Relaxed structures: Fm-3m HoAs(100) on P3121 Te(10-10)

6 cells of HoAs(100) on 4 of Te(10-10), with [001] along [0001]; the film is strained by +3.3% and +3.2% in the plane and −0.8% along its normal. The learned potential PET-MAD placed the film on the substrate, for up to three pairs of terminations. DFT then relaxed up to 6 Å on each side of the interface, with the rest of the substrate held and the rest of the film rigid, and the same atoms of each slab alone.

The interface (24 As, 24 Ho and 72 Te atoms), relaxed in r2SCAN+rVV10:
120
Lattice="0 5.9503 0 -17.8663 0 0 0 0 46.08" pbc="T T F"
Te -15.118 5.838 6.559
Te -10.651 5.838 6.559
Te -6.184 5.838 6.559
Te -1.718 5.838 6.559
Te -16.798 1.902 7.472
Te -12.331 1.902 7.472
Te -7.864 1.902 7.472
Te -3.398 1.902 7.472
Te -15.049 3.876 8.584
Te -10.583 3.876 8.584
Te -6.116 3.876 8.584
Te -1.65 3.876 8.584
Te -17.294 5.936 10.48
Te -12.827 5.936 10.48
Te -8.361 5.936 10.48
Te -3.894 5.936 10.48
Te -14.585 1.983 11.493
Te -10.118 1.983 11.493
Te -5.651 1.983 11.493
Te -1.185 1.983 11.493
Te -17.274 3.967 12.519
Te -12.807 3.967 12.519
Te -8.341 3.967 12.519
Te -3.874 3.967 12.519
Te -15.041 0 14.335
Te -10.574 0 14.335
Te -6.107 0 14.335
Te -1.641 0 14.335
Te -16.818 1.983 15.361
Te -12.351 1.983 15.361
Te -7.885 1.983 15.361
Te -3.418 1.983 15.361
Te -15.041 3.967 16.387
Te -10.574 3.967 16.387
Te -6.107 3.967 16.387
Te -1.641 3.967 16.387
Te -17.274 0 18.203
Te -12.807 0 18.203
Te -8.341 0 18.203
Te -3.874 0 18.203
Te -14.585 1.983 19.23
Te -10.118 1.983 19.23
Te -5.651 1.983 19.23
Te -1.185 1.983 19.23
Te -17.274 3.967 20.256
Te -12.807 3.967 20.256
Te -8.341 3.967 20.256
Te -3.874 3.967 20.256
Te -15.041 0 22.072
Te -10.574 0 22.072
Te -6.107 0 22.072
Te -1.641 0 22.072
Te -16.818 1.983 23.098
Te -12.351 1.983 23.098
Te -7.885 1.983 23.098
Te -3.418 1.983 23.098
Te -15.114 3.977 24.139
Te -10.529 3.965 24.136
Te -6.146 3.984 24.114
Te -1.757 4.03 24.16
Te -12.907 5.901 25.766
Te -17.634 0.212 26.164
Te -4.05 0.341 26.244
Te -8.255 0.058 26.303
Te -14.729 1.814 26.834
Te -10.315 1.897 26.98
Te -6.046 2.05 27.221
Te -1.353 2.222 27.429
Te -12.871 3.739 27.744
Te -17.034 4.134 28.065
Te -4.101 4.191 28.201
Te -8.966 4.059 28.519
As -16.307 2.602 30.767
Ho -7.305 2.629 30.847
As -4.372 2.583 30.838
Ho -1.428 2.611 30.826
Ho -13.373 2.721 30.847
As -10.37 2.665 30.816
Ho -16.355 5.619 30.849
As -1.464 5.623 30.813
As -13.353 5.737 30.787
As -7.378 5.657 30.772
Ho -4.369 5.63 30.907
Ho -10.425 5.682 30.871
Ho -16.327 2.678 33.646
Ho -7.387 5.631 33.645
Ho -1.42 5.633 33.648
Ho -13.343 5.663 33.64
As -13.33 2.699 33.661
Ho -10.34 2.702 33.667
As -7.371 2.664 33.661
Ho -4.384 2.676 33.672
As -1.413 2.66 33.667
As -16.319 5.638 33.662
As -4.417 5.63 33.698
As -10.358 5.668 33.67
As -16.315 2.672 36.498
Ho -13.334 2.672 36.528
As -10.36 2.672 36.498
Ho -7.379 2.672 36.528
As -4.404 2.672 36.498
Ho -1.423 2.672 36.528
Ho -16.312 5.648 36.528
As -13.337 5.648 36.498
Ho -10.356 5.648 36.528
As -7.382 5.648 36.498
Ho -4.401 5.648 36.528
As -1.426 5.648 36.498
Ho -16.317 2.674 39.3
Ho -10.361 2.674 39.3
Ho -4.406 2.674 39.3
Ho -13.339 5.649 39.3
Ho -7.383 5.649 39.3
Ho -1.428 5.649 39.3
As -13.336 2.674 39.438
As -7.381 2.674 39.438
As -1.425 2.674 39.438
As -16.314 5.649 39.438
As -10.358 5.649 39.438
As -4.403 5.649 39.438

The strained slab of Fm-3m HoAs(100) alone (24 As and 24 Ho atoms), relaxed in r2SCAN+rVV10:
48
Lattice="0 5.9503 0 -17.8663 0 0 0 0 22.4" pbc="T T F"
As -16.277 2.677 6.877
As -10.322 2.677 6.877
As -4.367 2.678 6.877
As -13.3 5.653 6.877
As -7.344 5.653 6.877
As -1.389 5.653 6.877
Ho -13.3 2.677 7.037
Ho -7.345 2.677 7.037
Ho -1.389 2.677 7.037
Ho -16.278 5.653 7.037
Ho -10.323 5.653 7.037
Ho -4.368 5.653 7.037
Ho -16.277 2.676 9.762
As -13.3 2.676 9.807
Ho -10.322 2.676 9.762
As -7.344 2.676 9.807
Ho -4.366 2.676 9.762
As -1.389 2.676 9.807
As -16.277 5.651 9.807
Ho -13.3 5.651 9.762
As -10.322 5.651 9.807
Ho -7.344 5.651 9.762
As -4.367 5.651 9.807
Ho -1.389 5.651 9.762
As -16.278 2.674 12.628
As -10.323 2.674 12.628
As -4.368 2.674 12.628
As -13.301 5.649 12.628
As -7.345 5.649 12.628
As -1.39 5.649 12.628
Ho -13.297 2.674 12.658
Ho -7.342 2.674 12.658
Ho -1.387 2.674 12.658
Ho -16.275 5.649 12.658
Ho -10.32 5.649 12.658
Ho -4.364 5.649 12.658
Ho -16.28 2.675 15.429
Ho -10.325 2.675 15.429
Ho -4.369 2.675 15.429
Ho -13.302 5.65 15.429
Ho -7.347 5.65 15.429
Ho -1.391 5.65 15.429
As -13.3 2.675 15.568
As -7.344 2.675 15.568
As -1.389 2.675 15.568
As -16.277 5.65 15.568
As -10.322 5.65 15.568
As -4.367 5.65 15.568
